Relaxed structures from a DFT study of interstitial Ru at the prismatic ⟨a⟩ edge dislocation in Ru (P63/mmc)

They can include metastable forms and reference structures, such as a clean host or a free molecule. Learned potentials proposed many of the starting structures, and made any amorphous part.

The defect in the dipole's cell (Ru649), relaxed in PBEsol with the first 416 atoms held:
649
Lattice="36.5623 0 0 1.2785 27.9945 0 0 0 8.4954" pbc="T T T"
Ru 33.139 1.44 0.001
Ru 16.396 1.511 0.001
Ru 13.59 1.647 0.001
Ru 35.95 1.571 0.001
Ru 2.203 1.706 0.001
Ru 5.069 1.844 0.001
Ru 10.767 1.772 0.001
Ru 7.897 1.909 0.001
Ru 17.89 3.741 0.001
Ru 31.65 3.666 0.001
Ru 34.426 3.784 0.001
Ru 0.657 3.914 0.001
Ru 15.121 3.865 0.001
Ru 12.313 3.998 0.001
Ru 3.474 4.056 0.001
Ru 9.509 4.143 0.001
Ru 6.395 4.243 0.001
Ru 22.066 5.915 0.001
Ru 24.777 5.869 0.001
Ru 27.488 5.876 0.001
Ru 30.207 5.932 0.001
Ru 19.352 6 0.001
Ru 32.933 6.026 0.001
Ru 16.627 6.112 0.001
Ru 35.669 6.143 0.001
Ru 13.882 6.231 0.001
Ru 1.887 6.271 0.001
Ru 4.671 6.44 0
Ru 8.126 6.424 0.002
Ru 11.076 6.373 0.001
Ru 23.445 8.224 0.001
Ru 26.122 8.202 0.002
Ru 28.802 8.229 0.001
Ru 20.774 8.295 0.001
Ru 31.477 8.304 0.001
Ru 18.115 8.397 0.001
Ru 34.137 8.417 0.001
Ru 15.479 8.521 0.001
Ru 36.764 8.554 0.001
Ru 2.775 8.739 0.001
Ru 12.884 8.674 0.001
Ru 5.314 8.927 0
Ru 10.343 8.872 0.001
Ru 7.816 8.973 0
Ru 24.787 10.545 0.002
Ru 27.44 10.544 0.001
Ru 22.142 10.601 0.001
Ru 30.089 10.6 0.002
Ru 19.509 10.702 0.001
Ru 32.725 10.705 0.001
Ru 16.89 10.828 0.001
Ru 35.343 10.842 0.001
Ru 1.378 11.002 0.001
Ru 14.286 10.968 0.001
Ru 11.699 11.111 0
Ru 3.963 11.15 0
Ru 9.12 11.232 0
Ru 6.54 11.268 0
Ru 18.256 13.143 0.001
Ru 33.964 13.14 0.001
Ru 15.657 13.281 0.001
Ru 36.562 13.297 0.001
Ru 2.6 13.446 0.001
Ru 13.059 13.422 0.001
Ru 10.453 13.534 0
Ru 5.211 13.555 0
Ru 7.834 13.588 0
Ru 17.01 15.596 0.001
Ru 35.2 15.591 0.001
Ru 1.245 15.732 0.001
Ru 14.404 15.726 0.001
Ru 3.868 15.844 0.001
Ru 11.784 15.834 0.001
Ru 6.508 15.903 0
Ru 9.151 15.898 0
Ru 15.769 18.034 0.001
Ru 36.43 18.025 0.001
Ru 2.503 18.141 0.001
Ru 13.133 18.141 0.001
Ru 5.159 18.216 0.001
Ru 7.822 18.243 0
Ru 10.483 18.217 0.001
Ru 1.092 20.422 0.001
Ru 14.523 20.439 0.001
Ru 3.776 20.514 0.001
Ru 11.845 20.524 0.001
Ru 6.469 20.566 0.001
Ru 9.158 20.57 0.001
Ru 2.343 22.786 0.001
Ru 13.249 22.813 0.001
Ru 5.077 22.868 0.001
Ru 7.804 22.904 0.001
Ru 10.526 22.884 0.001
Ru 37.432 25.022 0.001
Ru 3.651 25.136 0.001
Ru 14.694 25.067 0.001
Ru 6.417 25.216 0.001
Ru 9.171 25.229 0.001
Ru 11.925 25.176 0.001
Ru 35.924 27.229 0.001
Ru 16.175 27.292 0.001
Ru 2.173 27.36 0.001
Ru 13.38 27.418 0.001
Ru 4.981 27.483 0.001
Ru 10.567 27.534 0.001
Ru 7.786 27.562 0.001
Ru 14.957 0.839 2.125
Ru 34.579 0.771 2.125
Ru 0.827 0.902 2.125
Ru 3.659 1.037 2.125
Ru 12.157 0.965 2.125
Ru 6.496 1.134 2.125
Ru 9.307 1.102 2.125
Ru 19.245 2.928 2.125
Ru 16.472 3.05 2.125
Ru 33.07 2.978 2.125
Ru 35.86 3.106 2.125
Ru 2.108 3.243 2.125
Ru 13.678 3.187 2.125
Ru 10.872 3.315 2.124
Ru 4.968 3.399 2.125
Ru 7.934 3.515 2.124
Ru 23.413 5.112 2.125
Ru 26.134 5.093 2.125
Ru 28.861 5.13 2.125
Ru 20.689 5.183 2.125
Ru 31.595 5.213 2.125
Ru 17.957 5.288 2.125
Ru 34.339 5.323 2.125
Ru 0.541 5.446 2.125
Ru 15.217 5.404 2.125
Ru 12.43 5.527 2.125
Ru 3.346 5.568 2.125
Ru 6.318 5.638 2.125
Ru 9.603 5.611 2.124
Ru 24.779 7.427 2.125
Ru 27.469 7.432 2.125
Ru 22.092 7.472 2.125
Ru 30.161 7.484 2.125
Ru 19.414 7.556 2.125
Ru 32.845 7.577 2.125
Ru 16.748 7.666 2.125
Ru 35.508 7.695 2.125
Ru 1.57 7.84 2.125
Ru 14.112 7.795 2.125
Ru 4.108 8.04 2.125
Ru 6.596 8.019 2.122
Ru 11.534 7.96 2.124
Ru 9.025 8.075 2.125
Ru 23.453 9.779 2.125
Ru 26.115 9.755 2.125
Ru 28.778 9.782 2.125
Ru 20.803 9.855 2.125
Ru 31.433 9.858 2.125
Ru 18.169 9.961 2.125
Ru 34.069 9.974 2.125
Ru 15.552 10.085 2.125
Ru 36.681 10.11 2.125
Ru 12.957 10.219 2.124
Ru 2.706 10.267 2.124
Ru 5.28 10.43 2.124
Ru 10.38 10.374 2.124
Ru 7.823 10.495 2.124
Ru 19.533 12.269 2.125
Ru 32.691 12.267 2.125
Ru 16.926 12.399 2.125
Ru 35.298 12.409 2.125
Ru 14.328 12.541 2.125
Ru 1.331 12.571 2.125
Ru 3.927 12.704 2.124
Ru 11.735 12.678 2.124
Ru 6.529 12.803 2.124
Ru 9.135 12.777 2.124
Ru 15.679 14.852 2.125
Ru 36.534 14.86 2.125
Ru 2.579 14.997 2.124
Ru 13.073 14.981 2.124
Ru 5.198 15.096 2.124
Ru 7.83 15.126 2.124
Ru 10.457 15.081 2.124
Ru 1.212 17.295 2.125
Ru 14.427 17.294 2.125
Ru 3.847 17.399 2.124
Ru 11.796 17.395 2.124
Ru 6.497 17.454 2.124
Ru 9.149 17.451 2.124
Ru 2.46 19.695 2.125
Ru 13.163 19.7 2.124
Ru 5.136 19.769 2.124
Ru 7.815 19.795 2.124
Ru 10.493 19.772 2.124
Ru 1.005 21.973 2.125
Ru 14.585 21.995 2.125
Ru 3.73 22.066 2.125
Ru 6.45 22.121 2.124
Ru 9.16 22.127 2.124
Ru 11.872 22.081 2.124
Ru 2.289 24.333 2.125
Ru 5.052 24.422 2.124
Ru 10.537 24.442 2.125
Ru 13.284 24.367 2.125
Ru 7.796 24.463 2.124
Ru 14.748 26.611 2.125
Ru 37.363 26.559 2.125
Ru 3.606 26.682 2.125
Ru 11.949 26.733 2.125
Ru 6.4 26.777 2.125
Ru 9.174 26.795 2.124
Ru 33.139 1.44 4.249
Ru 16.396 1.511 4.249
Ru 13.59 1.647 4.249
Ru 35.95 1.571 4.249
Ru 2.203 1.706 4.249
Ru 5.069 1.844 4.248
Ru 10.767 1.772 4.249
Ru 7.897 1.909 4.248
Ru 17.89 3.741 4.249
Ru 31.65 3.666 4.249
Ru 34.426 3.784 4.249
Ru 0.657 3.914 4.249
Ru 15.121 3.864 4.249
Ru 12.313 3.998 4.249
Ru 3.474 4.056 4.248
Ru 9.509 4.143 4.249
Ru 6.395 4.243 4.249
Ru 22.066 5.915 4.249
Ru 24.777 5.869 4.249
Ru 27.488 5.876 4.249
Ru 30.207 5.932 4.249
Ru 19.352 6 4.249
Ru 32.933 6.026 4.249
Ru 16.627 6.112 4.249
Ru 35.669 6.143 4.249
Ru 13.882 6.231 4.248
Ru 1.887 6.271 4.248
Ru 4.671 6.439 4.248
Ru 8.126 6.424 4.25
Ru 11.076 6.373 4.249
Ru 23.445 8.224 4.249
Ru 26.122 8.202 4.249
Ru 28.802 8.229 4.249
Ru 20.774 8.295 4.249
Ru 31.477 8.304 4.249
Ru 18.115 8.397 4.249
Ru 34.137 8.417 4.249
Ru 15.479 8.521 4.249
Ru 36.764 8.554 4.249
Ru 2.775 8.739 4.248
Ru 12.884 8.674 4.248
Ru 5.314 8.927 4.248
Ru 10.343 8.872 4.249
Ru 7.816 8.973 4.247
Ru 24.787 10.545 4.249
Ru 27.44 10.544 4.249
Ru 22.142 10.601 4.249
Ru 30.089 10.6 4.249
Ru 19.509 10.702 4.249
Ru 32.725 10.705 4.249
Ru 16.89 10.828 4.249
Ru 35.343 10.842 4.249
Ru 1.378 11.002 4.248
Ru 14.286 10.968 4.249
Ru 11.699 11.111 4.248
Ru 3.963 11.15 4.248
Ru 9.12 11.232 4.248
Ru 6.54 11.268 4.248
Ru 18.256 13.143 4.249
Ru 33.964 13.14 4.249
Ru 15.657 13.281 4.249
Ru 36.562 13.297 4.249
Ru 2.6 13.446 4.248
Ru 13.059 13.422 4.248
Ru 10.453 13.534 4.248
Ru 5.211 13.555 4.248
Ru 7.834 13.588 4.248
Ru 17.01 15.596 4.249
Ru 35.2 15.591 4.249
Ru 1.245 15.732 4.248
Ru 14.404 15.726 4.248
Ru 3.868 15.844 4.248
Ru 11.784 15.834 4.248
Ru 6.508 15.903 4.248
Ru 9.151 15.898 4.248
Ru 15.769 18.034 4.249
Ru 36.43 18.025 4.249
Ru 2.503 18.141 4.248
Ru 13.133 18.141 4.248
Ru 5.159 18.216 4.248
Ru 7.822 18.243 4.248
Ru 10.483 18.217 4.248
Ru 1.092 20.422 4.249
Ru 14.523 20.439 4.248
Ru 3.776 20.514 4.248
Ru 11.845 20.524 4.248
Ru 6.469 20.566 4.248
Ru 9.158 20.57 4.248
Ru 2.343 22.786 4.249
Ru 13.249 22.813 4.248
Ru 5.077 22.868 4.248
Ru 7.804 22.904 4.248
Ru 10.526 22.884 4.248
Ru 37.432 25.022 4.249
Ru 3.651 25.136 4.249
Ru 14.694 25.067 4.249
Ru 6.417 25.216 4.248
Ru 9.171 25.229 4.248
Ru 11.925 25.176 4.248
Ru 35.924 27.229 4.249
Ru 16.175 27.292 4.249
Ru 2.173 27.36 4.249
Ru 13.38 27.418 4.249
Ru 4.981 27.483 4.249
Ru 10.567 27.534 4.248
Ru 7.786 27.562 4.248
Ru 14.957 0.839 6.372
Ru 34.579 0.771 6.373
Ru 0.827 0.902 6.372
Ru 3.659 1.037 6.372
Ru 12.157 0.965 6.373
Ru 6.496 1.134 6.372
Ru 9.307 1.102 6.372
Ru 19.245 2.928 6.373
Ru 16.472 3.05 6.373
Ru 33.07 2.978 6.373
Ru 35.86 3.106 6.372
Ru 2.108 3.243 6.372
Ru 13.678 3.187 6.373
Ru 10.872 3.315 6.372
Ru 4.968 3.399 6.372
Ru 7.934 3.515 6.372
Ru 23.413 5.112 6.373
Ru 26.134 5.093 6.373
Ru 28.861 5.13 6.373
Ru 20.689 5.183 6.373
Ru 31.595 5.213 6.373
Ru 17.957 5.288 6.373
Ru 34.339 5.323 6.372
Ru 0.541 5.446 6.372
Ru 15.217 5.404 6.373
Ru 12.43 5.527 6.373
Ru 3.346 5.568 6.373
Ru 6.318 5.638 6.373
Ru 9.602 5.611 6.372
Ru 24.779 7.427 6.373
Ru 27.469 7.432 6.373
Ru 22.092 7.472 6.373
Ru 30.161 7.484 6.373
Ru 19.414 7.556 6.373
Ru 32.845 7.577 6.372
Ru 16.748 7.666 6.373
Ru 35.508 7.695 6.373
Ru 1.57 7.84 6.373
Ru 14.112 7.795 6.372
Ru 4.108 8.04 6.372
Ru 6.596 8.019 6.37
Ru 11.534 7.96 6.372
Ru 9.025 8.075 6.372
Ru 23.453 9.779 6.373
Ru 26.115 9.755 6.373
Ru 28.778 9.782 6.373
Ru 20.803 9.855 6.373
Ru 31.433 9.858 6.373
Ru 18.169 9.961 6.373
Ru 34.069 9.974 6.373
Ru 15.552 10.085 6.372
Ru 36.681 10.11 6.372
Ru 12.957 10.219 6.372
Ru 2.706 10.267 6.372
Ru 5.28 10.43 6.371
Ru 10.38 10.374 6.372
Ru 7.823 10.495 6.371
Ru 19.533 12.269 6.373
Ru 32.691 12.267 6.373
Ru 16.926 12.399 6.372
Ru 35.298 12.409 6.372
Ru 14.328 12.541 6.372
Ru 1.331 12.571 6.372
Ru 3.927 12.704 6.372
Ru 11.735 12.678 6.372
Ru 6.529 12.803 6.371
Ru 9.135 12.777 6.371
Ru 15.679 14.852 6.372
Ru 36.534 14.86 6.372
Ru 2.579 14.997 6.372
Ru 13.073 14.981 6.372
Ru 5.198 15.096 6.371
Ru 7.83 15.126 6.372
Ru 10.457 15.081 6.371
Ru 1.212 17.295 6.372
Ru 14.427 17.294 6.372
Ru 3.847 17.399 6.372
Ru 11.796 17.395 6.372
Ru 6.497 17.454 6.372
Ru 9.149 17.451 6.372
Ru 2.46 19.695 6.372
Ru 13.163 19.7 6.372
Ru 5.136 19.769 6.372
Ru 7.815 19.795 6.372
Ru 10.493 19.772 6.372
Ru 1.005 21.973 6.372
Ru 14.585 21.995 6.372
Ru 3.73 22.066 6.372
Ru 6.45 22.121 6.372
Ru 9.16 22.127 6.372
Ru 11.872 22.081 6.372
Ru 2.289 24.333 6.372
Ru 5.052 24.422 6.372
Ru 10.537 24.442 6.372
Ru 13.284 24.367 6.372
Ru 7.796 24.463 6.372
Ru 14.748 26.611 6.372
Ru 37.363 26.559 6.372
Ru 3.606 26.682 6.372
Ru 11.949 26.733 6.372
Ru 6.4 26.777 6.372
Ru 9.174 26.795 6.372
Ru 22 1.235 0
Ru 24.769 1.172 0.002
Ru 27.54 1.203 0.001
Ru 30.348 1.33 0.001
Ru 19.184 1.39 -0.001
Ru 23.405 3.54 0.001
Ru 26.139 3.522 0.001
Ru 20.662 3.621 0.001
Ru 28.882 3.572 0.001
Ru 23.48 12.915 0.001
Ru 26.106 12.874 0.001
Ru 28.736 12.909 0.001
Ru 20.863 13.009 0.001
Ru 31.355 13.004 0
Ru 22.194 15.312 0.002
Ru 30.009 15.3 0.002
Ru 19.604 15.446 0.002
Ru 32.602 15.432 0.002
Ru 23.531 17.599 0
Ru 28.659 17.581 0
Ru 31.235 17.734 0.002
Ru 20.958 17.761 0.002
Ru 18.371 17.899 0.002
Ru 33.821 17.881 0.003
Ru 27.331 19.904 0.049
Ru 19.789 20.196 0
Ru 17.168 20.324 0.001
Ru 35.006 20.299 0.001
Ru 30.78 22.424 -0.001
Ru 21.363 22.453 0.001
Ru 18.659 22.59 0
Ru 33.484 22.555 -0.001
Ru 15.96 22.71 0
Ru 36.189 22.678 0.001
Ru 22.968 24.699 0.004
Ru 29.12 24.652 0.006
Ru 31.895 24.778 0.001
Ru 34.68 24.906 0.002
Ru 17.439 24.952 0.002
Ru 24.664 26.809 0.005
Ru 30.33 26.985 0.002
Ru 33.139 27.111 0.001
Ru 18.964 27.164 0.002
Ru 24.859 19.888 0.091
Ru 24.01 22.361 0.148
Ru 28.115 22.284 0.159
Ru 23.388 0.42 2.126
Ru 26.148 0.398 2.126
Ru 28.982 0.53 2.125
Ru 20.546 0.583 2.125
Ru 17.76 0.71 2.125
Ru 31.774 0.65 2.125
Ru 24.769 2.748 2.125
Ru 22.023 2.802 2.125
Ru 27.517 2.769 2.125
Ru 30.29 2.87 2.125
Ru 24.787 12.1 2.125
Ru 27.429 12.098 2.125
Ru 22.153 12.161 2.125
Ru 30.066 12.158 2.125
Ru 26.101 14.416 2.126
Ru 23.479 14.459 2.125
Ru 28.724 14.451 2.125
Ru 20.871 14.563 2.125
Ru 31.336 14.553 2.125
Ru 18.275 14.709 2.125
Ru 33.934 14.704 2.125
Ru 27.389 16.736 2.126
Ru 24.805 16.76 2.125
Ru 22.218 16.87 2.126
Ru 29.974 16.856 2.126
Ru 19.632 17.011 2.125
Ru 32.564 16.99 2.126
Ru 17.037 17.16 2.125
Ru 35.161 17.152 2.125
Ru 26.118 19.008 2.126
Ru 23.539 19.102 2.125
Ru 28.644 19.079 2.125
Ru 21.022 19.323 2.125
Ru 31.165 19.289 2.126
Ru 33.745 19.441 2.125
Ru 18.433 19.463 2.125
Ru 15.811 19.592 2.125
Ru 36.369 19.576 2.125
Ru 22.603 21.549 2.125
Ru 29.598 21.488 2.125
Ru 25.682 21.568 2.122
Ru 32.188 21.727 2.125
Ru 19.959 21.757 2.125
Ru 34.891 21.849 2.126
Ru 17.264 21.877 2.125
Ru 27.739 23.804 2.125
Ru 24.333 23.913 2.123
Ru 21.552 23.999 2.125
Ru 30.552 23.959 2.127
Ru 18.779 24.138 2.125
Ru 33.34 24.096 2.125
Ru 36.097 24.217 2.125
Ru 16.031 24.255 2.125
Ru 26.074 25.962 2.126
Ru 23.117 26.233 2.125
Ru 28.931 26.165 2.125
Ru 31.781 26.309 2.125
Ru 20.327 26.358 2.124
Ru 34.574 26.439 2.125
Ru 17.526 26.491 2.125
Ru 28.115 22.284 4.091
Ru 24.012 22.364 4.101
Ru 24.768 1.172 4.249
Ru 27.54 1.204 4.249
Ru 30.348 1.331 4.25
Ru 23.405 3.54 4.249
Ru 26.139 3.522 4.249
Ru 20.661 3.621 4.249
Ru 28.882 3.572 4.249
Ru 23.48 12.915 4.25
Ru 26.106 12.874 4.249
Ru 31.355 13.004 4.25
Ru 22.195 15.312 4.249
Ru 30.009 15.3 4.249
Ru 19.605 15.446 4.249
Ru 32.602 15.432 4.249
Ru 31.235 17.733 4.25
Ru 20.958 17.761 4.249
Ru 18.372 17.899 4.248
Ru 33.821 17.881 4.248
Ru 24.859 19.89 4.159
Ru 27.331 19.904 4.203
Ru 17.168 20.324 4.249
Ru 35.006 20.299 4.249
Ru 21.363 22.453 4.248
Ru 15.959 22.71 4.249
Ru 36.189 22.678 4.25
Ru 22.968 24.699 4.247
Ru 29.119 24.653 4.246
Ru 31.896 24.778 4.25
Ru 34.68 24.906 4.248
Ru 17.439 24.952 4.248
Ru 24.664 26.81 4.246
Ru 30.329 26.985 4.248
Ru 33.139 27.111 4.248
Ru 18.964 27.164 4.248
Ru 22 1.235 4.25
Ru 19.184 1.39 4.251
Ru 28.736 12.909 4.25
Ru 20.863 13.009 4.25
Ru 24.796 15.223 4.252
Ru 27.405 15.211 4.253
Ru 26.096 17.527 4.257
Ru 23.531 17.599 4.252
Ru 28.658 17.581 4.251
Ru 22.364 20.034 4.271
Ru 29.824 19.993 4.275
Ru 19.788 20.197 4.251
Ru 32.388 20.167 4.255
Ru 30.781 22.424 4.252
Ru 18.66 22.59 4.25
Ru 33.484 22.555 4.251
Ru 26.058 24.359 4.297
Ru 20.217 24.82 4.252
Ru 27.439 26.795 4.252
Ru 21.753 27.04 4.255
Ru 26.06 21.827 5.238
Ru 23.387 0.41 6.374
Ru 26.15 0.395 6.373
Ru 28.978 0.526 6.373
Ru 20.555 0.576 6.373
Ru 31.775 0.649 6.372
Ru 17.759 0.707 6.373
Ru 24.769 2.746 6.373
Ru 22.024 2.802 6.373
Ru 27.517 2.769 6.373
Ru 30.289 2.869 6.373
Ru 24.787 12.102 6.373
Ru 27.428 12.101 6.373
Ru 22.154 12.162 6.373
Ru 30.065 12.159 6.373
Ru 26.1 14.419 6.373
Ru 23.482 14.467 6.373
Ru 28.721 14.46 6.373
Ru 20.874 14.568 6.373
Ru 31.333 14.558 6.373
Ru 18.276 14.709 6.373
Ru 33.934 14.704 6.373
Ru 24.807 16.782 6.373
Ru 27.379 16.768 6.373
Ru 22.224 16.882 6.373
Ru 29.966 16.863 6.373
Ru 19.635 17.013 6.373
Ru 32.56 16.995 6.373
Ru 17.038 17.161 6.373
Ru 35.159 17.153 6.373
Ru 23.577 19.128 6.373
Ru 28.598 19.101 6.373
Ru 26.079 19.175 6.373
Ru 21.021 19.313 6.373
Ru 31.161 19.28 6.373
Ru 33.744 19.441 6.373
Ru 18.435 19.464 6.373
Ru 15.812 19.592 6.372
Ru 36.368 19.576 6.373
Ru 29.495 21.542 6.374
Ru 22.66 21.581 6.371
Ru 32.166 21.728 6.374
Ru 19.981 21.758 6.373
Ru 34.883 21.848 6.373
Ru 17.27 21.876 6.372
Ru 27.814 23.733 6.373
Ru 24.302 23.77 6.373
Ru 21.57 23.995 6.372
Ru 30.536 23.964 6.373
Ru 18.775 24.135 6.373
Ru 33.346 24.096 6.373
Ru 36.094 24.217 6.373
Ru 16.034 24.256 6.373
Ru 26.056 25.98 6.373
Ru 28.929 26.148 6.374
Ru 23.158 26.187 6.372
Ru 31.783 26.31 6.373
Ru 20.317 26.356 6.373
Ru 34.573 26.438 6.373
Ru 17.531 26.49 6.372
Ru 26.058 21.826 7.508
Ru 26.057 24.359 8.45
Ru 24.796 15.223 8.495
Ru 27.405 15.211 8.494
Ru 26.096 17.528 8.489
Ru 22.365 20.034 8.474
Ru 29.824 19.993 8.47
Ru 32.388 20.167 8.492
Ru 20.217 24.82 8.494
Ru 27.438 26.795 8.494
Ru 21.753 27.04 8.491

The defect in the perfect supercell (Ru257), relaxed in PBEsol with the first 38 atoms held:
257
Lattice="21.528 0 0 10.764 18.6438 0 0 0 8.4954" pbc="T T T"
Ru 10.762 1.553 0
Ru 10.762 6.214 0
Ru 9.417 8.544 0
Ru 12.108 8.544 0
Ru 8.071 10.874 0
Ru 10.762 10.874 0
Ru 13.453 10.874 0
Ru 17.49 13.205 0
Ru 25.563 13.205 0
Ru 21.526 15.535 0
Ru 10.766 3.108 2.124
Ru 10.766 7.769 2.124
Ru 9.42 10.1 2.124
Ru 12.111 10.1 2.124
Ru 16.148 12.43 2.124
Ru 26.912 12.43 2.124
Ru 20.184 14.761 2.124
Ru 22.875 14.761 2.124
Ru 21.53 17.091 2.124
Ru 10.762 1.553 4.248
Ru 10.762 6.214 4.248
Ru 9.417 8.544 4.248
Ru 12.108 8.544 4.248
Ru 8.071 10.874 4.248
Ru 10.762 10.874 4.248
Ru 13.453 10.874 4.248
Ru 17.49 13.205 4.248
Ru 25.563 13.205 4.248
Ru 21.526 15.535 4.248
Ru 10.766 3.108 6.372
Ru 10.766 7.769 6.372
Ru 9.42 10.1 6.372
Ru 12.111 10.1 6.372
Ru 16.148 12.43 6.372
Ru 26.912 12.43 6.372
Ru 20.184 14.761 6.372
Ru 22.875 14.761 6.372
Ru 21.53 17.091 6.372
Ru 16.126 1.549 0.007
Ru 18.774 1.517 0.003
Ru 13.435 1.551 0.004
Ru 17.349 3.849 0.002
Ru 12.095 3.884 0.001
Ru 14.752 3.886 0.007
Ru 23.026 3.972 0.037
Ru 13.442 6.22 0.003
Ru 16.117 6.234 0.006
Ru 14.788 8.552 0.004
Ru 17.464 8.598 0.003
Ru 16.137 10.89 0
Ru 18.834 10.891 -0.001
Ru 9.417 13.192 0.003
Ru 12.11 13.191 0.004
Ru 14.809 13.191 0
Ru 20.183 13.211 -0.001
Ru 28.248 13.193 0.001
Ru 10.766 15.502 0.006
Ru 13.488 15.485 0.003
Ru 16.158 15.526 -0.001
Ru 18.842 15.535 -0.001
Ru 24.213 15.534 0.002
Ru 26.897 15.52 0.004
Ru 29.578 15.494 0.007
Ru 30.843 17.761 0.002
Ru 22.868 17.863 0.002
Ru 25.539 17.853 0.005
Ru 28.241 17.852 0.007
Ru 21.626 0.97 0.332
Ru 19.729 4.258 0.329
Ru 4.074 0.772 2.121
Ru 6.755 0.772 2.119
Ru 9.425 0.778 2.122
Ru 12.104 0.775 2.127
Ru 14.776 0.767 2.129
Ru 17.459 0.758 2.149
Ru 2.764 3.072 2.075
Ru 5.418 3.105 2.109
Ru 8.09 3.108 2.119
Ru 13.432 3.106 2.131
Ru 21.521 3.103 2.052
Ru 6.74 5.442 2.115
Ru 9.424 5.441 2.122
Ru 12.107 5.441 2.126
Ru 14.793 5.445 2.13
Ru 4.059 5.451 2.103
Ru 17.483 5.455 2.133
Ru 22.88 5.519 2.075
Ru 5.392 7.777 2.115
Ru 8.08 7.772 2.12
Ru 13.45 7.774 2.126
Ru 16.142 7.779 2.127
Ru 18.818 7.826 2.142
Ru 21.543 7.803 2.121
Ru 24.235 7.801 2.109
Ru 6.733 10.102 2.122
Ru 14.798 10.104 2.125
Ru 17.484 10.127 2.129
Ru 20.188 10.126 2.123
Ru 22.883 10.125 2.119
Ru 25.573 10.113 2.119
Ru 8.075 12.425 2.126
Ru 10.766 12.422 2.126
Ru 13.459 12.424 2.125
Ru 18.841 12.438 2.124
Ru 21.532 12.441 2.124
Ru 24.223 12.434 2.122
Ru 9.421 14.749 2.13
Ru 14.821 14.739 2.129
Ru 28.243 14.741 2.131
Ru 12.116 14.75 2.127
Ru 17.501 14.758 2.124
Ru 25.56 14.756 2.127
Ru 13.496 17.044 2.142
Ru 10.775 17.075 2.133
Ru 16.172 17.081 2.123
Ru 18.85 17.088 2.124
Ru 24.211 17.085 2.129
Ru 26.889 17.074 2.129
Ru 1.512 0.702 2.223
Ru 20.044 0.712 2.19
Ru 18.712 3.021 2.189
Ru 16.092 3.105 2.15
Ru 20.2 5.618 2.221
Ru 29.572 17.045 2.15
Ru 23.041 3.98 4.036
Ru 21.531 1.442 4.127
Ru 20.087 3.943 4.126
Ru 5.404 1.552 4.245
Ru 8.083 1.554 4.245
Ru 4.081 3.885 4.22
Ru 6.751 3.888 4.239
Ru 9.423 3.884 4.246
Ru 5.4 6.225 4.236
Ru 8.078 6.217 4.242
Ru 13.447 6.219 4.25
Ru 24.242 6.253 4.22
Ru 6.733 8.548 4.242
Ru 14.792 8.549 4.247
Ru 22.884 8.565 4.244
Ru 25.579 8.563 4.239
Ru 16.14 10.883 4.249
Ru 18.837 10.887 4.248
Ru 21.531 10.889 4.245
Ru 24.224 10.884 4.245
Ru 26.912 10.879 4.245
Ru 9.419 13.197 4.25
Ru 12.109 13.196 4.247
Ru 14.804 13.197 4.249
Ru 20.183 13.21 4.247
Ru 22.875 13.21 4.247
Ru 16.157 15.531 4.248
Ru 18.841 15.534 4.247
Ru 17.505 17.863 4.245
Ru 20.187 17.866 4.247
Ru 22.868 17.864 4.25
Ru 13.441 1.55 4.254
Ru 16.118 1.543 4.263
Ru 18.811 1.539 4.299
Ru 2.733 1.568 4.274
Ru 12.1 3.885 4.25
Ru 14.773 3.888 4.257
Ru 17.457 3.889 4.257
Ru 16.131 6.222 4.258
Ru 21.562 6.244 4.273
Ru 18.815 6.253 4.264
Ru 17.473 8.57 4.251
Ru 20.189 8.568 4.253
Ru 28.251 13.197 4.25
Ru 10.763 15.52 4.258
Ru 13.468 15.508 4.251
Ru 24.214 15.533 4.25
Ru 26.9 15.527 4.254
Ru 29.59 15.51 4.257
Ru 12.132 17.829 4.265
Ru 28.232 17.848 4.263
Ru 30.934 17.834 4.257
Ru 14.824 17.861 4.253
Ru 25.552 17.86 4.252
Ru 21.685 3.2 5.786
Ru 18.83 7.817 6.347
Ru 13.494 17.059 6.346
Ru 20.179 0.734 6.364
Ru 1.336 0.769 6.369
Ru 4.058 0.773 6.362
Ru 6.745 0.776 6.368
Ru 9.424 0.777 6.371
Ru 12.105 0.774 6.373
Ru 14.785 0.772 6.382
Ru 17.465 0.762 6.373
Ru 2.732 3.133 6.351
Ru 5.405 3.112 6.361
Ru 8.086 3.108 6.366
Ru 13.438 3.105 6.374
Ru 16.127 3.11 6.369
Ru 18.799 3.126 6.364
Ru 4.055 5.448 6.352
Ru 6.742 5.443 6.363
Ru 9.424 5.441 6.369
Ru 12.107 5.442 6.373
Ru 14.789 5.446 6.376
Ru 17.477 5.448 6.385
Ru 20.171 5.433 6.369
Ru 22.916 5.46 6.351
Ru 5.394 7.778 6.363
Ru 8.079 7.772 6.368
Ru 13.453 7.773 6.373
Ru 16.135 7.783 6.372
Ru 21.535 7.789 6.362
Ru 24.234 7.786 6.36
Ru 6.733 10.101 6.369
Ru 14.798 10.103 6.372
Ru 17.488 10.12 6.368
Ru 20.189 10.12 6.37
Ru 22.881 10.114 6.368
Ru 25.572 10.109 6.366
Ru 8.075 12.425 6.373
Ru 10.767 12.425 6.373
Ru 13.458 12.424 6.372
Ru 18.841 12.438 6.371
Ru 21.533 12.44 6.369
Ru 24.222 12.434 6.371
Ru 9.419 14.745 6.376
Ru 12.117 14.743 6.371
Ru 14.817 14.746 6.368
Ru 28.245 14.746 6.374
Ru 17.501 14.758 6.371
Ru 25.56 14.757 6.373
Ru 10.765 17.072 6.385
Ru 16.167 17.085 6.37
Ru 18.849 17.089 6.369
Ru 24.213 17.087 6.374
Ru 26.898 17.079 6.382
Ru 29.594 17.072 6.368
Ru 21.027 2.814 7.818
Ru 18.788 6.412 8.448
Ru 12.257 17.725 8.447
Ru 2.702 1.542 8.468
Ru 5.399 1.543 8.485
Ru 8.08 1.553 8.491
Ru 4.075 3.877 8.472
Ru 6.749 3.887 8.486
Ru 9.421 3.885 8.492
Ru 5.398 6.224 8.481
Ru 8.078 6.217 8.49
Ru 21.522 6.229 8.468
Ru 24.232 6.252 8.472
Ru 6.732 8.548 8.49
Ru 20.172 8.578 8.491
Ru 22.873 8.565 8.485
Ru 25.578 8.562 8.486
Ru 21.534 10.897 8.493
Ru 24.222 10.882 8.491
Ru 26.911 10.877 8.492
Ru 22.872 13.209 8.494
Ru 14.823 17.841 8.492
Ru 17.514 17.861 8.493
Ru 20.185 17.864 8.494
